Relaxed structures from a DFT study of these cases:
- an O vacancy with 2 N in place of 2 O beside it near the interface of amorphous Al2O3 on amorphous InGaZnO4
- an O vacancy near the interface of amorphous Al2O3 on amorphous InGaZnO4

They can include metastable forms and reference structures, such as a clean host or a free molecule. Learned potentials proposed many of the starting structures, and made any amorphous part.

A periodic cell (Al52Ga20In20N2O155Zn20, charge +2), relaxed in r2SCAN:
269
Lattice="11 0 0 0 11 0 0 0 25.6374" pbc="T T T"
O 7.627 9.507 0.19
Ga 8.355 3.806 0.341
O 0.26 9.895 0.265
In 2.613 3.967 0.49
Zn 3.559 0.528 0.723
O 5.75 7.213 0.675
Zn 7.06 0.257 0.799
In 9.431 9.055 1.022
O 9.044 5.369 1.111
In 0.006 6.132 1.071
In 3.615 7.539 1.081
O 1.407 7.715 1.106
O 5.842 3.2 1.235
Ga 5.71 5.312 1.154
O 3.856 5.414 1.333
O 3.071 2.202 1.642
O 9.131 2.701 1.617
Zn 0.038 2.908 1.61
O 3.345 9.797 1.625
O 0.404 0.983 1.729
Zn 1.469 9.622 1.862
O 0.999 4.495 2.104
O 5.839 0.265 2.412
O 8.76 10.632 2.414
O 9.655 7.566 2.514
Ga 5.798 2.1 2.626
O 6.421 5.556 2.915
Zn 8.495 5.845 2.962
Ga 10.341 0.316 3.062
O 4.319 7.696 3.104
Ga 2.83 2.033 3.441
Zn 8.859 2.888 3.514
O 0.377 9.743 3.486
In 4.275 9.877 3.527
O 1.055 6.72 3.69
O 7.171 2.105 3.858
O 4.582 2.689 3.92
Ga 1.347 4.881 3.938
Zn 4.989 4.697 3.999
Ga 10.737 7.986 3.962
O 2.903 0.373 4.172
In 7.37 10.918 4.151
O 1.577 3.019 4.304
O 9.378 4.561 4.26
Zn 2.875 7.12 4.262
In 6.046 7.327 4.318
O 10.094 1.467 4.476
O 6.019 9.385 4.523
O 3.203 5.186 4.571
O 7.947 6.904 5.014
Zn 1.582 10.2 5.021
O 2.937 8.837 5.122
Ga 5.693 2.425 5.529
O 8.771 10.07 5.477
Zn 0.106 2.98 5.637
O 6.161 4.238 5.572
O 10.656 8.132 5.765
O 6.554 0.89 5.947
O 0.85 4.922 5.885
In 8.302 4.998 5.963
O 5.048 6.82 6.142
In 2.775 4.086 6.408
In 9.761 0.568 6.473
O 4.113 2.359 6.605
In 8.67 8.257 6.603
Zn 0.287 6.541 6.722
O 0.817 10.767 6.72
In 3.857 8.294 6.931
O 9.701 2.659 7.016
Zn 2.71 0.938 7.078
O 1.474 2.541 7.154
O 4.118 10.397 7.309
Zn 5.652 5.383 7.362
O 9.409 6.306 7.394
O 1.734 7.686 7.597
In 6.322 10.821 7.668
O 7.426 4.455 7.796
O 7.026 8.822 7.804
Ga 0.789 9.295 7.861
O 8.409 0.431 8.125
O 3.988 4.532 8.072
In 8.06 2.561 8.503
O 6.048 1.888 8.634
Ga 4.374 2.707 8.558
O 10.084 9.046 8.575
In 0.222 3.048 8.773
Zn 8.544 5.522 9.019
O 3.285 1.169 9.109
O 4.16 8.323 9.055
Ga 3.833 10.225 9.21
O 5.897 6.108 9.253
O 1.912 9.76 9.334
O 10.904 1.131 9.541
O 9.422 3.82 9.646
Zn 2.212 7.615 9.566
In 6.273 8.15 9.639
O 5.651 10.398 9.823
O 1.686 3.866 9.994
In 9.311 10.936 9.968
Zn 1.602 0.519 10.091
Ga 9.955 7.899 10.081
O 8.283 7.066 10.209
Ga 4.618 5.27 10.262
O 0.446 6.905 10.327
O 4.515 3.402 10.386
Zn 6.077 1.291 10.54
O 8.03 1.53 10.574
O 3.146 6.394 10.745
Ga 2.866 2.97 11.192
O 9.702 9.361 11.251
In 1.176 5.302 11.536
O 2.165 1.361 11.695
In 9.182 2.857 11.697
O 3.363 9.352 11.799
Zn 7.481 6.272 11.914
Ga 4.182 7.498 11.946
O 5.865 8.47 11.934
O 5.392 5.913 11.972
O 5.175 1.229 12.218
O 10.98 3.614 12.24
Zn 4.989 10.331 12.311
O 8.151 4.577 12.424
O 2.828 4.222 12.529
O 10.079 1.078 12.753
Ga 0.904 1.252 13.012
Ga 9.766 8.927 13.037
O 8.274 7.725 13.209
O 0.535 8.282 13.318
Ga 2.265 9.145 13.283
Zn 4.34 4.907 13.416
O 3.225 7.356 13.494
O 0.576 5.586 13.559
Ga 5.885 2.056 13.653
Ga 6.669 8.457 13.708
O 7.743 2.182 13.75
O 1.47 10.736 13.912
O 5.866 3.864 13.978
Al 0.091 3.965 14.033
Al 7.746 4.029 14.04
O 6.215 10.198 14.042
O 1.012 2.472 14.336
Al 0.663 6.975 14.521
O 9.489 9.963 14.517
In 9.293 1.111 14.768
O 9.452 3.769 14.822
O 3.062 9.228 15.106
O 5.8 7.604 15.209
O 7.449 5.394 15.312
Al 3.536 7.508 15.315
O 5.314 1.5 15.369
O 4.069 5.731 15.368
O 10.222 7.258 15.46
Al 1.89 10.425 15.642
Al 6.156 10.965 15.633
O 1.902 6.77 15.72
O 3.068 3.435 15.882
Al 5.726 5.822 15.927
Al 9.854 8.978 15.923
O 0.666 4.263 15.986
Al 1.455 2.495 16.079
Al 2.362 5.057 16.121
Al 8.762 6.495 16.09
O 7.816 0.3 16.193
O 2.283 0.954 16.322
Al 4.597 2.791 16.436
O 8.263 8.241 16.358
O 0.432 9.646 16.43
O 10.594 1.901 16.53
Al 9.966 3.67 16.669
O 5.702 4.17 16.817
O 5.492 9.771 16.759
Al 6.576 8.32 16.852
Al 7.429 4.364 17.043
O 8.116 2.8 17.15
O 3.883 7.647 17.294
N 9.017 5.226 17.372
O 6.555 6.54 17.445
Al 7.918 1.173 17.733
Al 4.19 9.286 17.848
O 2.706 10.101 17.786
O 4.314 1.934 17.934
O 2.281 5.243 17.924
O 1.617 2.557 18.057
Al 2.663 1.021 18.159
Al 0.956 9.533 18.154
Al 2.729 6.856 18.392
O 10.489 3.577 18.528
O 6.501 0.609 18.623
Al 10.919 1.779 18.55
O 1.285 7.816 18.638
O 6.911 8.723 18.619
O 9.328 0.858 18.739
O 0.873 0.206 18.831
O 10.222 9.115 18.762
Al 1.244 4.149 18.905
Al 7.308 7.067 19.052
Al 9.459 5.003 19.211
O 8.98 6.835 19.449
Al 5.137 1.57 19.483
Al 10.669 7.511 19.521
O 4.644 9.318 19.632
Al 6.433 10.1 19.7
Al 9.488 10.399 19.718
O 3.367 0.915 19.912
O 0.094 5.563 19.863
O 3.632 6.652 19.931
N 6.121 6.317 20.278
O 0.502 1.996 20.377
O 2.168 4.084 20.447
O 6.073 2.791 20.483
O 8.4 4.381 20.507
O 7.984 10.243 20.547
Al 1.006 0.274 20.702
Al 4.928 7.757 20.757
O 5.587 0.327 20.865
O 2.106 9.825 20.854
Al 6.345 4.531 20.997
Al 3.806 10.501 20.967
Al 3.123 5.414 21.121
O 10.453 10.521 21.133
O 0.164 7.713 21.192
O 6.348 8.582 21.498
Al 1.352 2.927 21.554
O 4.522 4.551 21.749
Al 0.233 5.918 21.699
Al 1.754 8.314 21.847
Al 6.649 1.593 21.864
O 3.694 8.304 21.994
O 1.951 6.32 22.096
Al 7.636 9.599 22.156
O 8.289 2.293 22.311
Al 8.791 4.18 22.291
O 0.226 4.008 22.424
O 1.044 0.652 22.498
O 7.114 4.775 22.593
O 2.693 2.554 22.691
O 9.685 5.946 22.666
O 3.894 10.968 22.782
Al 10.639 10.322 22.891
O 6.975 0.046 23.003
Al 4.229 3.36 23.01
O 9.127 9.082 22.962
O 5.622 2.284 23.177
O 0.899 9.052 23.313
Al 2.501 0.878 23.366
Al 9.301 7.417 23.627
O 5.026 6.468 23.666
Al 4.186 7.952 23.654
Al 5.37 10.872 23.802
Al 8.762 1.778 23.941
Al 6.564 5.784 23.889
O 10.036 0.55 24.205
O 9.333 3.596 24.217
Al 0.126 3.893 24.229
O 7.634 7.178 24.212
O 5.392 9.149 24.264
O 4.17 3.502 24.758
O 2.854 8.065 24.758
O 2.157 0.473 24.999
Al 1.078 8.43 25.005
Al 5.749 2.588 25.121
O 1.037 5.119 25.078
O 10.354 7.594 25.066
O 7.54 1.957 25.227
Al 6.599 8.251 25.213
O 5.228 0.791 25.319
O 0.613 2.559 25.274
O 6.748 4.667 25.267
Al 0.458 0.736 25.525

A periodic cell (Al52Ga20In20N2O155Zn20, charge +3, net moment 1 μB), relaxed in r2SCAN:
269
Lattice="11 0 0 0 11 0 0 0 25.6374" pbc="T T T"
O 7.626 9.458 0.181
O 0.252 9.875 0.282
Ga 8.374 3.815 0.357
In 2.657 3.966 0.49
O 5.703 7.162 0.614
Zn 3.554 0.515 0.72
Zn 7.141 0.228 0.854
In 9.426 9.024 1.046
Ga 5.726 5.277 1.126
O 9.057 5.388 1.095
In 0.029 6.111 1.106
In 3.598 7.513 1.095
O 1.401 7.71 1.116
O 5.941 3.188 1.235
O 3.874 5.389 1.38
O 3.081 2.2 1.625
O 9.169 2.71 1.605
Zn 0.079 2.885 1.599
O 3.342 9.777 1.597
O 0.423 0.96 1.718
Zn 1.472 9.625 1.884
O 1.02 4.476 2.114
O 5.838 0.256 2.405
O 8.745 10.646 2.37
O 9.655 7.558 2.531
Ga 5.823 2.091 2.628
O 6.437 5.572 2.88
Ga 10.329 0.32 3.042
Zn 8.492 5.849 2.961
O 4.324 7.703 3.095
Ga 2.838 2.048 3.433
Zn 8.878 2.906 3.505
O 0.357 9.748 3.482
In 4.276 9.881 3.509
O 1.057 6.725 3.672
O 7.21 2.087 3.833
O 4.593 2.693 3.897
Ga 1.36 4.888 3.942
Zn 4.991 4.712 3.958
Ga 10.742 7.987 3.974
O 2.895 0.374 4.122
In 7.353 10.928 4.155
O 1.601 3.027 4.331
O 9.386 4.578 4.257
Zn 2.879 7.129 4.264
In 6.045 7.333 4.31
O 10.114 1.484 4.448
O 6.009 9.393 4.531
O 3.212 5.201 4.562
O 7.946 6.918 5.003
Zn 1.58 10.23 5.006
O 2.924 8.856 5.098
O 8.777 10.083 5.441
Ga 5.67 2.463 5.531
O 6.157 4.259 5.529
Zn 0.118 3.023 5.652
O 10.659 8.159 5.773
O 6.532 0.926 5.934
O 0.858 4.957 5.88
In 8.288 5.009 5.953
O 5.033 6.846 6.124
In 9.761 0.599 6.422
In 2.782 4.133 6.413
O 4.095 2.4 6.606
In 8.661 8.271 6.581
Zn 0.272 6.561 6.734
O 0.82 10.811 6.705
In 3.856 8.332 6.904
O 9.704 2.687 7
Zn 2.682 0.989 7.086
O 1.472 2.612 7.205
Zn 5.64 5.417 7.343
O 4.098 10.44 7.279
O 9.394 6.332 7.396
O 1.73 7.721 7.584
In 6.305 10.847 7.642
O 7.407 4.463 7.774
O 7.035 8.86 7.79
Ga 0.793 9.33 7.838
O 8.402 0.464 8.063
O 3.981 4.57 8.096
In 8.039 2.579 8.45
O 6.03 1.921 8.638
Ga 4.362 2.742 8.568
O 10.092 9.089 8.579
In 0.189 3.089 8.794
Zn 8.475 5.564 9.01
O 4.162 8.36 9.028
O 3.274 1.209 9.109
O 5.941 6.149 9.243
Ga 3.826 10.263 9.172
O 1.913 9.806 9.318
Zn 2.237 7.678 9.54
O 10.902 1.175 9.57
In 6.275 8.19 9.621
O 9.37 3.833 9.65
O 5.639 10.424 9.785
In 9.327 10.92 9.869
Zn 1.601 0.557 10.1
O 1.567 3.911 10.13
Ga 9.973 7.933 10.089
Ga 4.658 5.311 10.236
O 8.304 7.114 10.216
O 0.485 6.976 10.343
O 4.471 3.453 10.404
Zn 6.064 1.271 10.523
O 8.016 1.463 10.539
O 3.174 6.435 10.719
Ga 2.842 3.016 11.23
O 9.766 9.423 11.246
In 9.024 2.884 11.624
In 1.324 5.47 11.564
O 2.206 1.371 11.717
O 3.344 9.364 11.84
Zn 7.495 6.319 11.925
Ga 4.208 7.537 11.932
O 5.856 8.538 11.906
O 5.406 5.956 11.962
O 5.162 1.275 12.205
Zn 4.942 10.382 12.337
O 10.869 3.332 12.386
O 8.165 4.609 12.402
O 2.765 4.238 12.598
O 10.152 1.178 12.772
Ga 9.77 8.951 13.018
Ga 1.003 1.224 13.066
O 8.271 7.803 13.179
O 0.509 8.222 13.333
Ga 2.241 9.085 13.308
Zn 4.332 4.951 13.375
O 3.205 7.299 13.448
O 0.377 5.514 13.466
Ga 5.882 2.097 13.637
O 7.748 2.22 13.656
Ga 6.65 8.507 13.672
O 1.447 10.679 13.943
O 5.861 3.909 14.014
Al 7.747 4.079 14.028
O 6.244 10.258 14.032
Al 0.06 3.904 14.13
O 0.992 2.416 14.413
Al 0.584 6.882 14.508
O 9.526 10.028 14.493
In 9.28 1.179 14.779
O 9.396 3.699 14.913
O 7.494 5.594 14.985
O 5.708 7.649 15.103
O 3.042 9.171 15.115
O 5.298 1.507 15.33
Al 3.581 7.459 15.268
O 4.106 5.696 15.365
O 10.166 7.237 15.474
Al 6.173 0.002 15.628
O 1.9 6.702 15.632
Al 5.835 5.656 15.736
Al 1.882 10.374 15.684
O 3.071 3.414 15.908
Al 9.841 8.984 15.881
O 0.652 4.27 15.963
Al 8.605 6.546 15.985
Al 1.47 2.488 16.124
Al 2.398 5.044 16.13
O 7.807 0.459 16.196
O 2.267 0.93 16.323
O 8.208 8.332 16.316
Al 4.611 2.766 16.427
O 0.402 9.612 16.48
O 10.536 1.912 16.603
Al 9.92 3.672 16.708
O 5.494 9.795 16.745
O 5.751 4.116 16.764
Al 6.479 8.278 16.754
O 6.597 6.519 17.202
N 8.873 5.241 17.316
O 3.906 7.632 17.283
O 8.081 2.912 17.526
Al 7.93 1.194 17.809
Al 7.148 4.372 17.799
Al 4.167 9.284 17.792
O 2.682 10.093 17.759
O 4.363 1.877 17.92
O 2.322 5.233 17.947
O 1.646 2.548 18.041
Al 2.668 1.009 18.154
Al 0.961 9.525 18.202
Al 2.824 6.828 18.431
Al 10.903 1.784 18.544
O 10.561 3.662 18.455
O 6.523 0.499 18.627
O 6.768 8.524 18.613
O 1.387 7.81 18.705
O 9.333 0.81 18.797
O 0.878 0.217 18.851
Al 7.372 6.895 18.863
O 10.293 9.092 18.904
Al 1.329 4.095 18.957
O 9.109 6.731 19.193
Al 9.594 4.93 19.293
Al 5.157 1.453 19.481
N 6.721 5.248 19.451
Al 10.78 7.463 19.548
O 4.549 9.329 19.592
Al 6.413 9.985 19.652
Al 9.493 10.371 19.804
O 3.372 0.94 19.908
O 0.192 5.557 19.918
O 3.821 6.602 19.956
O 0.458 2.106 20.286
O 6.144 2.577 20.513
O 2.247 4.026 20.485
O 7.96 10.047 20.53
O 8.696 4.215 20.579
Al 0.963 0.365 20.708
Al 4.73 7.929 20.749
O 5.566 0.175 20.857
O 2.043 9.894 20.9
Al 6.344 4.286 20.977
Al 3.749 10.569 21.01
Al 3.189 5.369 21.136
O 10.425 10.623 21.25
O 0.149 7.688 21.253
O 6.311 8.301 21.368
Al 1.386 2.826 21.617
O 4.641 4.518 21.681
Al 0.297 5.861 21.764
Al 6.666 1.456 21.916
Al 1.702 8.379 21.883
O 3.619 8.4 22.038
O 2.021 6.323 22.076
Al 7.494 9.405 22.116
O 1.215 1.056 22.33
O 8.294 2.186 22.355
O 0.284 4.001 22.443
Al 8.854 4.112 22.354
O 7.158 4.751 22.507
O 9.722 5.898 22.709
O 3.888 0.043 22.801
O 2.781 2.757 22.831
O 9.023 8.96 22.931
Al 10.416 10.149 22.943
O 6.903 10.887 22.969
Al 4.347 3.438 23.072
O 5.683 2.281 23.197
O 0.845 9.12 23.338
Al 2.562 1.044 23.394
O 4.981 6.373 23.569
Al 9.275 7.325 23.663
Al 4.146 7.863 23.657
Al 6.549 5.731 23.821
Al 5.331 10.801 23.836
Al 8.819 1.751 23.972
O 10.069 0.479 24.167
O 9.361 3.564 24.207
Al 0.169 3.87 24.235
O 7.588 7.133 24.181
O 5.362 9.065 24.235
O 2.809 8.002 24.74
O 4.294 3.549 24.821
O 2.16 0.458 24.961
Al 1.059 8.427 25.026
Al 5.811 2.532 25.135
O 1.065 5.09 25.102
O 10.348 7.582 25.063
O 7.585 1.871 25.241
O 6.793 4.647 25.222
Al 6.589 8.213 25.21
O 5.227 0.76 25.32
O 0.598 2.51 25.256
Al 0.477 0.695 25.517

A periodic cell (Al52Ga20In20N2O155Zn20, charge +3, net moment 1 μB), relaxed in r2SCAN:
269
Lattice="11 0 0 0 11 0 0 0 25.6374" pbc="T T T"
O 7.557 9.444 0.239
Ga 8.28 3.754 0.345
O 0.262 9.882 0.27
In 2.56 3.913 0.532
O 5.649 7.116 0.601
Zn 3.561 0.508 0.725
Zn 7.005 0.233 0.76
Ga 5.673 5.253 1.107
O 8.945 5.336 1.09
In 3.545 7.469 1.121
In 9.398 9.06 1.075
O 5.882 3.205 1.195
In 10.939 6.112 1.179
O 1.369 7.692 1.159
O 3.823 5.339 1.362
O 9.082 2.66 1.612
Zn 10.984 2.875 1.645
O 3.335 9.771 1.616
O 3.093 2.174 1.668
O 0.394 0.959 1.751
Zn 1.457 9.616 1.874
O 0.927 4.455 2.179
O 5.815 0.282 2.382
O 8.752 10.621 2.43
Ga 5.778 2.113 2.607
O 9.624 7.528 2.551
O 6.379 5.54 2.883
Zn 8.429 5.815 2.959
Ga 10.335 0.292 3.087
O 4.288 7.667 3.113
Ga 2.825 2.016 3.466
Zn 8.844 2.873 3.518
O 0.365 9.72 3.505
In 4.251 9.857 3.519
O 1.029 6.701 3.724
O 7.143 2.113 3.855
O 4.575 2.696 3.916
Zn 4.949 4.704 3.981
Ga 1.313 4.861 3.989
Ga 10.713 7.968 3.99
In 7.344 10.919 4.139
O 2.896 0.353 4.183
O 9.36 4.557 4.242
Zn 2.849 7.11 4.298
In 6.023 7.313 4.319
O 1.599 3 4.364
O 10.083 1.467 4.48
O 6.007 9.374 4.486
O 3.179 5.183 4.601
O 7.919 6.888 5.022
Zn 1.574 10.19 5.042
O 2.931 8.829 5.139
Ga 5.692 2.43 5.519
O 8.753 10.058 5.454
O 6.145 4.254 5.569
Zn 0.125 2.939 5.676
O 10.637 8.127 5.793
O 6.54 0.886 5.94
O 0.827 4.907 5.927
In 8.325 4.991 5.964
O 5.026 6.822 6.144
In 2.772 4.086 6.433
In 9.739 0.552 6.46
O 4.12 2.371 6.618
In 8.644 8.25 6.594
O 0.796 10.767 6.731
Zn 0.275 6.54 6.752
O 9.705 2.646 7.024
In 3.849 8.299 6.952
Zn 2.716 0.939 7.103
O 1.487 2.541 7.203
Zn 5.665 5.377 7.323
O 4.103 10.402 7.326
O 9.389 6.304 7.408
O 1.721 7.691 7.618
In 6.311 10.826 7.666
O 7.426 4.434 7.78
O 7.014 8.825 7.79
Ga 0.781 9.302 7.88
O 8.409 0.419 8.116
O 4.002 4.546 8.096
In 8.07 2.544 8.506
O 6.059 1.89 8.638
Ga 4.387 2.703 8.567
O 10.083 9.053 8.616
In 0.213 3.064 8.796
Zn 8.502 5.524 9.027
O 3.295 1.176 9.135
O 4.167 8.325 9.073
O 5.93 6.12 9.196
Ga 3.834 10.226 9.236
O 1.909 9.773 9.347
O 10.897 1.166 9.609
Zn 2.205 7.629 9.582
In 6.292 8.165 9.639
O 9.397 3.818 9.654
O 5.663 10.403 9.811
In 9.332 10.904 9.946
O 1.643 3.896 10.048
Zn 1.603 0.531 10.111
Ga 9.963 7.905 10.129
Ga 4.615 5.285 10.176
O 8.29 7.075 10.221
O 4.516 3.421 10.384
O 0.461 6.927 10.385
Zn 6.092 1.273 10.535
O 8.043 1.485 10.574
O 3.164 6.398 10.73
Ga 2.871 2.996 11.183
O 9.757 9.38 11.288
In 1.211 5.358 11.604
O 2.167 1.398 11.707
In 9.181 2.807 11.693
O 3.393 9.382 11.789
O 5.432 5.921 11.901
Zn 7.521 6.281 11.94
Ga 4.22 7.519 11.902
O 5.894 8.491 11.906
O 5.212 1.267 12.221
O 10.888 3.739 12.302
Zn 5.007 10.364 12.338
O 8.195 4.565 12.396
O 2.824 4.223 12.543
O 10.126 1.091 12.768
Ga 0.949 1.251 13.05
Ga 9.812 8.951 13.08
O 8.322 7.762 13.191
Zn 4.379 4.923 13.322
Ga 2.299 9.129 13.279
O 3.261 7.353 13.445
O 0.561 8.281 13.398
Ga 5.952 2.098 13.637
O 7.814 2.236 13.75
O 0.645 5.609 13.669
Ga 6.708 8.483 13.672
O 1.519 10.737 13.908
O 5.913 3.92 13.984
O 6.306 10.241 14.004
Al 0.07 4.02 14.102
Al 7.807 4.088 14.053
O 0.963 2.514 14.351
Al 0.698 7.006 14.639
O 9.519 9.951 14.587
In 9.337 1.083 14.77
O 9.453 3.852 14.937
O 7.519 5.614 14.989
O 5.74 7.649 15.1
O 3.138 9.234 15.07
Al 3.686 7.516 15.246
O 5.337 1.491 15.309
O 4.154 5.705 15.277
O 10.243 7.241 15.593
Al 1.962 10.423 15.632
Al 6.221 10.986 15.601
Al 5.862 5.638 15.713
O 2.023 6.795 15.747
O 3.101 3.406 15.818
Al 8.673 6.507 16.007
Al 9.87 8.972 16.021
Al 1.465 2.521 16.078
O 0.715 4.272 16.131
Al 2.515 5.07 16.06
O 7.838 0.426 16.199
O 2.278 0.984 16.288
Al 4.62 2.748 16.386
O 8.212 8.263 16.367
O 0.508 9.63 16.408
O 10.539 1.88 16.528
Al 9.921 3.606 16.724
O 5.765 4.093 16.722
O 5.557 9.806 16.731
Al 6.465 8.238 16.767
O 6.566 6.458 17.234
O 4.052 7.688 17.257
N 8.867 5.219 17.382
O 8.068 2.886 17.516
O 2.774 10.173 17.699
Al 7.943 1.164 17.801
Al 7.154 4.367 17.765
Al 4.237 9.336 17.796
O 4.375 1.895 17.899
O 2.656 5.212 17.851
Al 2.69 1.041 18.128
O 1.635 2.552 18.051
Al 1.065 9.565 18.118
Al 2.919 6.86 18.342
O 10.479 3.501 18.518
O 6.532 0.481 18.638
Al 10.939 1.744 18.62
Al 1.339 4.253 18.648
O 6.708 8.493 18.631
O 10.299 9.044 18.639
O 1.562 7.939 18.673
O 9.356 0.755 18.772
O 0.913 0.192 18.852
Al 7.33 6.874 18.873
O 0.335 5.733 19.018
Al 9.726 5.006 19.16
O 9.046 6.751 19.189
Al 10.859 7.435 19.297
Al 5.162 1.438 19.45
N 6.706 5.198 19.479
O 4.541 9.344 19.622
Al 6.406 9.961 19.691
Al 9.492 10.245 19.684
O 3.393 0.926 19.877
O 3.84 6.603 19.944
O 2.033 4.165 20.343
O 0.466 1.921 20.447
O 6.106 2.611 20.481
O 7.977 10.01 20.494
Al 0.929 0.207 20.758
Al 4.714 7.929 20.785
O 5.576 0.206 20.862
O 9.661 4.687 20.892
O 2.058 9.793 20.865
Al 6.069 4.299 20.991
O 0.044 7.501 21.048
Al 3.74 10.545 20.962
Al 3.039 5.432 21.066
O 10.408 10.38 21.131
O 6.287 8.381 21.39
Al 1.33 2.986 21.483
O 4.408 4.455 21.673
Al 0.042 5.785 21.805
Al 1.613 8.222 21.813
Al 6.635 1.481 21.888
O 1.852 6.3 22.026
O 3.553 8.287 22.049
Al 7.552 9.437 22.122
O 8.266 2.266 22.302
O 7.159 4.812 22.326
Al 8.868 4.179 22.415
O 0.969 0.469 22.568
O 2.662 2.434 22.563
O 0.428 4.018 22.585
O 3.86 10.947 22.776
Al 10.565 10.232 22.92
Al 4.132 3.275 22.999
O 9.041 9.018 22.997
O 6.909 10.928 22.966
O 5.619 2.327 23.128
O 9.747 5.913 23.055
O 0.752 8.861 23.307
Al 2.438 0.819 23.359
O 4.972 6.363 23.48
Al 6.536 5.732 23.739
Al 4.108 7.835 23.666
Al 9.252 7.418 23.791
Al 5.315 10.766 23.803
Al 8.771 1.749 23.935
O 9.994 0.497 24.235
O 9.337 3.541 24.203
O 7.541 7.136 24.193
O 5.329 9.047 24.242
Al 0.13 3.92 24.317
O 4.079 3.422 24.738
O 2.794 7.968 24.782
O 2.15 0.477 25.013
Al 1.025 8.368 25.049
Al 5.738 2.591 25.059
O 6.681 4.57 25.096
O 7.518 1.919 25.191
O 1.006 5.136 25.203
O 10.257 7.626 25.235
Al 6.543 8.196 25.23
O 5.212 0.766 25.267
O 0.6 2.55 25.323
Al 0.446 0.712 25.542
